Relaxed structures from a DFT study of the aqueous cleavage of the Si-N bond of Si(NH2)3-NH2 (a cluster model of silicon nitride) by F⁻; 3 further explicit waters

They can include metastable forms and fragments. Learned potentials proposed many of the starting structures.

The reactants' complex (1 F, 14 H, 4 N, 3 O and 1 Si atoms, charge -1, singlet), relaxed in B3LYP-D4 in a continuum of water:
23
pbc="F F F"
N -1.353 0.84 2.603
Si -0.676 0.803 1.023
N 0.194 2.161 0.37
N 0.492 -0.45 1.084
N -2.004 0.625 -0.084
F 1.449 -1.298 -1.67
O 1.357 1.299 -2.124
O 2.757 -3.19 -0.499
O -1.18 -1.529 -1.864
H -2.165 1.425 2.791
H -0.745 0.802 3.419
H 1.05 2.424 0.859
H -0.343 3.008 0.178
H 0.962 -0.712 0.213
H 0.26 -1.289 1.613
H -2.162 1.359 -0.773
H -2.899 0.305 0.283
H 1.424 0.321 -1.979
H 0.939 1.632 -1.292
H 2.086 -3.783 -0.131
H 2.238 -2.465 -0.953
H -0.192 -1.476 -1.808
H -1.489 -0.812 -1.26

The products' complex (1 F, 14 H, 4 N, 3 O and 1 Si atoms, charge -1, singlet), relaxed in B3LYP-D4 in a continuum of water:
23
pbc="F F F"
N 0.63 -2.339 0.272
Si 0.041 -1.106 -0.793
N 0.934 0.246 0.412
N 0.988 -0.44 -2.117
N -0.366 0.087 3.075
F -0.66 -2.293 -1.833
O -0.196 2.181 -2.475
O -1.43 -0.378 -0.514
O -1.419 2.186 -0.119
H -1.444 0.625 -0.315
H 0.954 -2.155 1.217
H 0.774 1.201 0.082
H 1.947 0.119 0.487
H 1.92 -0.084 -1.915
H 1.031 -1.009 -2.961
H 0.2 -0.088 3.908
H -0.879 0.955 3.249
H 0.197 1.274 -2.454
H 0.312 -3.297 0.167
H 0.538 0.199 1.377
H -1.065 -0.659 3.034
H -2.318 2.538 -0.19
H -0.689 2.238 -1.594

An intermediate (1 F, 14 H, 4 N, 3 O and 1 Si atoms, charge -1, singlet), relaxed in B3LYP-D4 in a continuum of water:
23
pbc="F F F"
N 0.354 1.615 -0.41
Si 1.3 0.185 -0.695
N 1.657 -0.367 -2.307
N 1.801 -0.811 0.673
N -0.407 -0.858 -0.756
F 2.773 1.093 -0.627
O -2.027 -0.404 1.507
O 0.192 -0.032 2.899
O -3.166 1.461 0.128
H 0.822 2.453 -0.077
H -0.603 1.578 -0.071
H 0.937 -0.718 -2.932
H 2.389 0.103 -2.833
H 1.501 -1.785 0.686
H 2.798 -0.783 0.88
H -0.993 -0.759 0.113
H -0.244 -1.858 -0.9
H -0.691 -0.182 2.44
H -2.612 -1.133 1.755
H 0.839 -0.252 2.181
H -0.998 -0.553 -1.535
H -2.74 0.701 0.667
H -2.885 1.304 -0.786

An intermediate (1 F, 14 H, 4 N, 3 O and 1 Si atoms, charge -1, singlet), relaxed in B3LYP-D4 in a continuum of water:
23
pbc="F F F"
N 0.935 -2.541 0.981
Si 0.503 -0.925 0.465
N 1.447 -0.047 -0.763
N -0.755 -0.038 1.371
N -0.729 -1.457 -0.811
F 1.663 -0.289 1.679
O -1.785 0.718 -2.09
O 0.4 2.463 -1.304
O -0.903 2.677 1.146
H 1.762 -2.71 1.548
H 0.698 -3.349 0.414
H 1.39 -0.42 -1.71
H 2.429 0.093 -0.53
H -0.609 -0.054 2.381
H -1.712 -0.341 1.189
H -1.491 -2.016 -0.42
H -0.318 -2.037 -1.546
H -1.411 -0.097 -1.613
H -1.112 1.408 -1.921
H -0.041 2.701 -0.458
H 0.819 1.573 -1.093
H -0.827 1.666 1.219
H -0.352 3.02 1.865
